Relaxed structures from a DFT study of H2S adsorbed on bare Ta(110)

They can include metastable forms and reference structures, such as a clean host or a free molecule. Learned potentials proposed many of the starting structures, and made any amorphous part.

A slab (H2STa64), relaxed in r2SCAN+rVV10 with the first 32 atoms held:
67
Lattice="11.4097 0 0 -3.8032 10.7572 0 0 0 24" pbc="T T F"
Ta 0.951 1.345 5
Ta 3.803 1.345 5
Ta 6.656 1.345 5
Ta 9.508 1.345 5
Ta 0 4.034 5
Ta 2.852 4.034 5
Ta 5.705 4.034 5
Ta 8.557 4.034 5
Ta -0.951 6.723 5
Ta 1.902 6.723 5
Ta 4.754 6.723 5
Ta 7.606 6.723 5
Ta -1.902 9.412 5
Ta 0.951 9.412 5
Ta 3.803 9.412 5
Ta 6.656 9.412 5
Ta 0 0 7.329
Ta 2.852 0 7.329
Ta 5.705 0 7.329
Ta 8.557 0 7.329
Ta -0.951 2.689 7.329
Ta 1.902 2.689 7.329
Ta 4.754 2.689 7.329
Ta 7.606 2.689 7.329
Ta -1.902 5.379 7.329
Ta 0.951 5.379 7.329
Ta 3.803 5.379 7.329
Ta 6.656 5.379 7.329
Ta -2.852 8.068 7.329
Ta 0 8.068 7.329
Ta 2.852 8.068 7.329
Ta 5.705 8.068 7.329
Ta 0.951 1.345 9.631
Ta 3.81 1.34 9.647
Ta 9.501 1.349 9.647
Ta -0.012 4.021 9.62
Ta 2.846 4.022 9.621
Ta 8.55 4.036 9.649
Ta -1.889 9.426 9.62
Ta 0.958 9.411 9.649
Ta 6.662 9.425 9.621
Ta 6.656 1.345 9.656
Ta 5.708 4.039 9.664
Ta -0.951 6.723 9.671
Ta 1.904 6.728 9.655
Ta 4.754 6.723 9.685
Ta 7.604 6.719 9.655
Ta 3.8 9.408 9.664
Ta -0.004 0.022 11.868
Ta 8.519 0.029 11.88
Ta -0.95 2.693 11.883
Ta 1.905 2.668 11.868
Ta 4.793 2.66 11.88
Ta 7.615 2.716 11.899
Ta 3.739 5.273 11.945
Ta 9.512 5.328 11.894
Ta 0.905 5.386 11.861
Ta -2.806 8.06 11.86
Ta -0.004 8.119 11.894
Ta 5.769 8.173 11.944
Ta 1.893 10.732 11.899
Ta -0.952 10.754 11.884
Ta 6.637 5.432 11.993
Ta 2.87 8.015 11.993
H 2.23 6.305 12.926
H 7.276 7.144 12.925
S 4.753 6.724 13.605

A slab (H2STa64), relaxed in rev-vdW-DF2 with the first 32 atoms held:
67
Lattice="11.4314 0 0 -3.8105 10.7776 0 0 0 24.0456" pbc="T T F"
Ta 0.953 1.348 5.009
Ta 3.81 1.348 5.009
Ta 6.669 1.348 5.009
Ta 9.526 1.348 5.009
Ta 0 4.042 5.009
Ta 2.857 4.042 5.009
Ta 5.716 4.042 5.009
Ta 8.573 4.042 5.009
Ta -0.953 6.736 5.009
Ta 1.906 6.736 5.009
Ta 4.763 6.736 5.009
Ta 7.621 6.736 5.009
Ta -1.906 9.43 5.009
Ta 0.953 9.43 5.009
Ta 3.81 9.43 5.009
Ta 6.669 9.43 5.009
Ta 0 0 7.343
Ta 2.857 0 7.343
Ta 5.716 0 7.343
Ta 8.573 0 7.343
Ta -0.953 2.694 7.343
Ta 1.906 2.694 7.343
Ta 4.763 2.694 7.343
Ta 7.621 2.694 7.343
Ta -1.906 5.389 7.343
Ta 0.953 5.389 7.343
Ta 3.81 5.389 7.343
Ta 6.669 5.389 7.343
Ta -2.857 8.083 7.343
Ta 0 8.083 7.343
Ta 2.857 8.083 7.343
Ta 5.716 8.083 7.343
Ta 3.81 1.347 9.657
Ta 9.524 1.349 9.671
Ta 0.941 1.356 9.665
Ta 6.668 1.353 9.662
Ta 0.002 4.044 9.664
Ta 2.857 4.039 9.662
Ta 5.717 4.044 9.662
Ta 8.572 4.039 9.664
Ta -0.951 6.734 9.672
Ta 1.905 6.731 9.662
Ta 4.764 6.736 9.657
Ta 7.633 6.728 9.665
Ta -1.905 9.43 9.691
Ta 0.95 9.431 9.665
Ta 3.813 9.43 9.665
Ta 6.668 9.432 9.69
Ta 5.709 0.005 11.9
Ta 8.545 0.022 11.906
Ta -0.952 2.701 11.906
Ta 1.893 2.686 11.902
Ta 4.758 2.69 11.898
Ta 7.596 2.715 11.904
Ta 0.977 5.369 11.904
Ta 3.816 5.394 11.898
Ta 6.681 5.397 11.902
Ta 9.526 5.383 11.907
Ta 0.029 8.061 11.906
Ta 2.864 8.079 11.9
Ta 5.67 8.094 11.886
Ta -0.906 10.767 11.886
Ta 11.387 0.056 11.975
Ta -2.814 8.027 11.975
S -3.334 9.431 14.013
H 7.142 9.158 14.966
H -2.377 9.703 14.965

A slab (H2STa64), relaxed in vdW-DF2 with the first 32 atoms held:
67
Lattice="11.7143 0 0 -3.9048 11.0444 0 0 0 24.6408" pbc="T T F"
Ta 0.976 1.381 5.133
Ta 3.905 1.381 5.133
Ta 6.834 1.381 5.133
Ta 9.762 1.381 5.133
Ta 0 4.142 5.133
Ta 2.928 4.142 5.133
Ta 5.857 4.142 5.133
Ta 8.786 4.142 5.133
Ta -0.976 6.902 5.133
Ta 1.953 6.902 5.133
Ta 4.881 6.902 5.133
Ta 7.809 6.902 5.133
Ta -1.953 9.663 5.133
Ta 0.976 9.663 5.133
Ta 3.905 9.663 5.133
Ta 6.834 9.663 5.133
Ta 0 0 7.525
Ta 2.928 0 7.525
Ta 5.857 0 7.525
Ta 8.786 0 7.525
Ta -0.976 2.761 7.525
Ta 1.953 2.761 7.525
Ta 4.881 2.761 7.525
Ta 7.809 2.761 7.525
Ta -1.953 5.523 7.525
Ta 0.976 5.523 7.525
Ta 3.905 5.523 7.525
Ta 6.834 5.523 7.525
Ta -2.928 8.283 7.525
Ta 0 8.283 7.525
Ta 2.928 8.283 7.525
Ta 5.857 8.283 7.525
Ta 0.964 1.388 9.904
Ta 3.906 1.383 9.892
Ta 6.835 1.386 9.899
Ta 9.762 1.381 9.909
Ta 0.002 4.143 9.902
Ta 2.927 4.141 9.901
Ta 5.859 4.143 9.901
Ta 8.784 4.14 9.902
Ta -0.977 6.902 9.909
Ta 1.951 6.898 9.899
Ta 4.879 6.901 9.892
Ta 7.822 6.896 9.904
Ta -1.953 9.66 9.933
Ta 0.973 9.666 9.904
Ta 3.908 9.662 9.904
Ta 6.834 9.668 9.933
Ta 5.857 0.007 12.19
Ta 8.764 0.022 12.194
Ta -0.974 2.761 12.197
Ta 1.936 2.753 12.19
Ta 4.876 2.755 12.188
Ta 7.782 2.78 12.19
Ta 1.004 5.503 12.19
Ta 3.91 5.529 12.188
Ta 6.85 5.53 12.19
Ta 9.76 5.523 12.197
Ta 0.022 8.262 12.194
Ta 2.929 8.276 12.19
Ta 5.794 8.287 12.166
Ta -0.913 11.04 12.166
Ta 11.669 0.069 12.268
Ta -2.883 8.214 12.268
S -3.416 9.664 14.406
H 7.344 9.398 15.353
H -2.461 9.93 15.352

A slab (H2STa64), relaxed in RPBE with the first 32 atoms held:
67
Lattice="11.5683 0 0 -3.8561 10.9067 0 0 0 24.3336" pbc="T T F"
Ta 0.964 1.364 5.069
Ta 3.856 1.364 5.069
Ta 6.748 1.364 5.069
Ta 9.64 1.364 5.069
Ta 0 4.09 5.069
Ta 2.892 4.09 5.069
Ta 5.784 4.09 5.069
Ta 8.676 4.09 5.069
Ta -0.964 6.816 5.069
Ta 1.928 6.816 5.069
Ta 4.82 6.816 5.069
Ta 7.712 6.816 5.069
Ta -1.928 9.543 5.069
Ta 0.964 9.543 5.069
Ta 3.856 9.543 5.069
Ta 6.748 9.543 5.069
Ta 0 0 7.431
Ta 2.892 0 7.431
Ta 5.784 0 7.431
Ta 8.676 0 7.431
Ta -0.964 2.726 7.431
Ta 1.928 2.726 7.431
Ta 4.82 2.726 7.431
Ta 7.712 2.726 7.431
Ta -1.928 5.454 7.431
Ta 0.964 5.454 7.431
Ta 3.856 5.454 7.431
Ta 6.748 5.454 7.431
Ta -2.892 8.18 7.431
Ta 0 8.18 7.431
Ta 2.892 8.18 7.431
Ta 5.784 8.18 7.431
Ta 0.953 1.37 9.783
Ta 3.856 1.365 9.771
Ta 6.749 1.369 9.778
Ta 9.639 1.364 9.787
Ta 0.002 4.091 9.78
Ta 2.891 4.088 9.778
Ta 5.785 4.092 9.778
Ta 8.674 4.089 9.78
Ta -0.963 6.816 9.787
Ta 1.927 6.811 9.778
Ta 4.82 6.815 9.771
Ta 7.723 6.811 9.783
Ta -1.928 9.541 9.806
Ta 0.961 9.545 9.782
Ta 3.859 9.542 9.782
Ta 6.748 9.545 9.805
Ta 5.778 0.005 12.035
Ta 8.647 0.024 12.038
Ta -0.962 2.728 12.04
Ta 1.914 2.721 12.035
Ta 4.814 2.72 12.033
Ta 7.689 2.748 12.037
Ta 0.987 5.432 12.037
Ta 3.862 5.46 12.033
Ta 6.762 5.46 12.035
Ta 9.638 5.453 12.041
Ta 0.029 8.156 12.038
Ta 2.898 8.176 12.035
Ta 5.734 8.188 12.018
Ta -0.914 10.899 12.018
Ta 11.528 0.047 12.12
Ta -2.852 8.133 12.12
S -3.374 9.543 14.186
H 7.246 9.271 15.142
H -2.425 9.815 15.142

A slab (H2STa64), relaxed in rev-vdW-DF2 with the first 32 atoms held:
67
Lattice="11.4314 0 0 -3.8105 10.7776 0 0 0 24.0456" pbc="T T F"
Ta 0.953 1.348 5.009
Ta 3.81 1.348 5.009
Ta 6.669 1.348 5.009
Ta 9.526 1.348 5.009
Ta 0 4.042 5.009
Ta 2.857 4.042 5.009
Ta 5.716 4.042 5.009
Ta 8.573 4.042 5.009
Ta -0.953 6.736 5.009
Ta 1.906 6.736 5.009
Ta 4.763 6.736 5.009
Ta 7.621 6.736 5.009
Ta -1.906 9.43 5.009
Ta 0.953 9.43 5.009
Ta 3.81 9.43 5.009
Ta 6.669 9.43 5.009
Ta 0 0 7.343
Ta 2.857 0 7.343
Ta 5.716 0 7.343
Ta 8.573 0 7.343
Ta -0.953 2.694 7.343
Ta 1.906 2.694 7.343
Ta 4.763 2.694 7.343
Ta 7.621 2.694 7.343
Ta -1.906 5.389 7.343
Ta 0.953 5.389 7.343
Ta 3.81 5.389 7.343
Ta 6.669 5.389 7.343
Ta -2.857 8.083 7.343
Ta 0 8.083 7.343
Ta 2.857 8.083 7.343
Ta 5.716 8.083 7.343
Ta 3.795 1.335 9.635
Ta 7.627 6.754 9.635
Ta 6.68 1.346 9.681
Ta 9.532 1.343 9.666
Ta 0.949 1.351 9.654
Ta 0.006 4.045 9.674
Ta 2.872 4.043 9.686
Ta 5.717 4.04 9.698
Ta 8.578 4.032 9.68
Ta -0.954 6.74 9.662
Ta 1.901 6.739 9.666
Ta 4.766 6.723 9.685
Ta -1.913 9.435 9.654
Ta 0.948 9.43 9.662
Ta 3.809 9.424 9.674
Ta 6.664 9.433 9.655
Ta 2.84 0.015 11.893
Ta 8.61 0.002 11.908
Ta 4.733 2.582 11.929
Ta 1.915 2.736 11.934
Ta 10.488 2.661 11.908
Ta -1.873 5.378 11.892
Ta 0.944 5.436 11.906
Ta 6.764 5.455 11.929
Ta -0.039 8.111 11.911
Ta 2.811 8.076 11.906
Ta 5.679 8.058 11.934
Ta 8.552 8.096 11.893
Ta -3.804 10.773 11.89
Ta 1.927 10.75 11.892
Ta 7.642 2.68 11.961
Ta 3.861 5.354 12.037
H 2.305 4.449 13.017
H 4.194 7.12 13.018
S 5.732 4.03 13.608

A slab (H2STa64), relaxed in vdW-DF2 with the first 32 atoms held:
67
Lattice="11.7143 0 0 -3.9048 11.0444 0 0 0 24.6408" pbc="T T F"
Ta 0.976 1.381 5.133
Ta 3.905 1.381 5.133
Ta 6.834 1.381 5.133
Ta 9.762 1.381 5.133
Ta 0 4.142 5.133
Ta 2.928 4.142 5.133
Ta 5.857 4.142 5.133
Ta 8.786 4.142 5.133
Ta -0.976 6.902 5.133
Ta 1.953 6.902 5.133
Ta 4.881 6.902 5.133
Ta 7.809 6.902 5.133
Ta -1.953 9.663 5.133
Ta 0.976 9.663 5.133
Ta 3.905 9.663 5.133
Ta 6.834 9.663 5.133
Ta 0 0 7.525
Ta 2.928 0 7.525
Ta 5.857 0 7.525
Ta 8.786 0 7.525
Ta -0.976 2.761 7.525
Ta 1.953 2.761 7.525
Ta 4.881 2.761 7.525
Ta 7.809 2.761 7.525
Ta -1.953 5.523 7.525
Ta 0.976 5.523 7.525
Ta 3.905 5.523 7.525
Ta 6.834 5.523 7.525
Ta -2.928 8.283 7.525
Ta 0 8.283 7.525
Ta 2.928 8.283 7.525
Ta 5.857 8.283 7.525
Ta 0.975 1.384 9.895
Ta 3.889 1.369 9.874
Ta 6.844 1.379 9.919
Ta 9.77 1.375 9.901
Ta 0.006 4.146 9.914
Ta 2.944 4.142 9.922
Ta 5.858 4.14 9.937
Ta 8.79 4.133 9.918
Ta -0.979 6.908 9.9
Ta 1.947 6.907 9.901
Ta 4.885 6.888 9.921
Ta 7.814 6.921 9.874
Ta -1.96 9.669 9.896
Ta 0.97 9.665 9.9
Ta 3.902 9.657 9.914
Ta 6.83 9.664 9.896
Ta 2.914 0.03 12.182
Ta 8.826 0.007 12.196
Ta 4.853 2.652 12.226
Ta 7.851 2.732 12.237
Ta 10.745 2.723 12.196
Ta 1.97 2.809 12.222
Ta -1.916 5.513 12.181
Ta 0.963 5.58 12.191
Ta 6.927 5.584 12.226
Ta 5.817 8.249 12.222
Ta -0.042 8.314 12.199
Ta 2.87 8.277 12.191
Ta 8.751 8.288 12.182
Ta -3.892 11.035 12.178
Ta 1.974 11.013 12.181
Ta 3.939 5.499 12.319
H 2.344 4.576 13.299
H 4.276 7.307 13.3
S 5.853 4.145 13.946

A slab (H2STa64), relaxed in RPBE with the first 32 atoms held:
67
Lattice="11.5683 0 0 -3.8561 10.9067 0 0 0 24.3336" pbc="T T F"
Ta 0.964 1.364 5.069
Ta 3.856 1.364 5.069
Ta 6.748 1.364 5.069
Ta 9.64 1.364 5.069
Ta 0 4.09 5.069
Ta 2.892 4.09 5.069
Ta 5.784 4.09 5.069
Ta 8.676 4.09 5.069
Ta -0.964 6.816 5.069
Ta 1.928 6.816 5.069
Ta 4.82 6.816 5.069
Ta 7.712 6.816 5.069
Ta -1.928 9.543 5.069
Ta 0.964 9.543 5.069
Ta 3.856 9.543 5.069
Ta 6.748 9.543 5.069
Ta 0 0 7.431
Ta 2.892 0 7.431
Ta 5.784 0 7.431
Ta 8.676 0 7.431
Ta -0.964 2.726 7.431
Ta 1.928 2.726 7.431
Ta 4.82 2.726 7.431
Ta 7.712 2.726 7.431
Ta -1.928 5.454 7.431
Ta 0.964 5.454 7.431
Ta 3.856 5.454 7.431
Ta 6.748 5.454 7.431
Ta -2.892 8.18 7.431
Ta 0 8.18 7.431
Ta 2.892 8.18 7.431
Ta 5.784 8.18 7.431
Ta 0.961 1.367 9.773
Ta 3.841 1.351 9.75
Ta 6.759 1.361 9.797
Ta 9.647 1.359 9.78
Ta 0.006 4.093 9.791
Ta 2.909 4.091 9.8
Ta 5.787 4.087 9.811
Ta 8.682 4.082 9.796
Ta -0.965 6.822 9.777
Ta 1.924 6.819 9.777
Ta 4.824 6.801 9.799
Ta 7.719 6.834 9.75
Ta -1.935 9.548 9.772
Ta 0.959 9.543 9.777
Ta 3.855 9.537 9.791
Ta 6.744 9.545 9.774
Ta 2.877 0.021 12.026
Ta 8.715 0.008 12.042
Ta 10.609 2.689 12.042
Ta -1.889 5.446 12.027
Ta 0.964 5.5 12.036
Ta -0.037 8.207 12.042
Ta 2.849 8.165 12.036
Ta 8.65 8.188 12.026
Ta -3.85 10.902 12.025
Ta 1.948 10.872 12.027
Ta 4.791 2.614 12.067
Ta 7.731 2.714 12.093
Ta 1.939 2.774 12.069
Ta 6.844 5.518 12.067
Ta 5.742 8.152 12.069
Ta 3.906 5.419 12.171
H 2.328 4.508 13.15
H 4.238 7.207 13.151
S 5.802 4.077 13.749
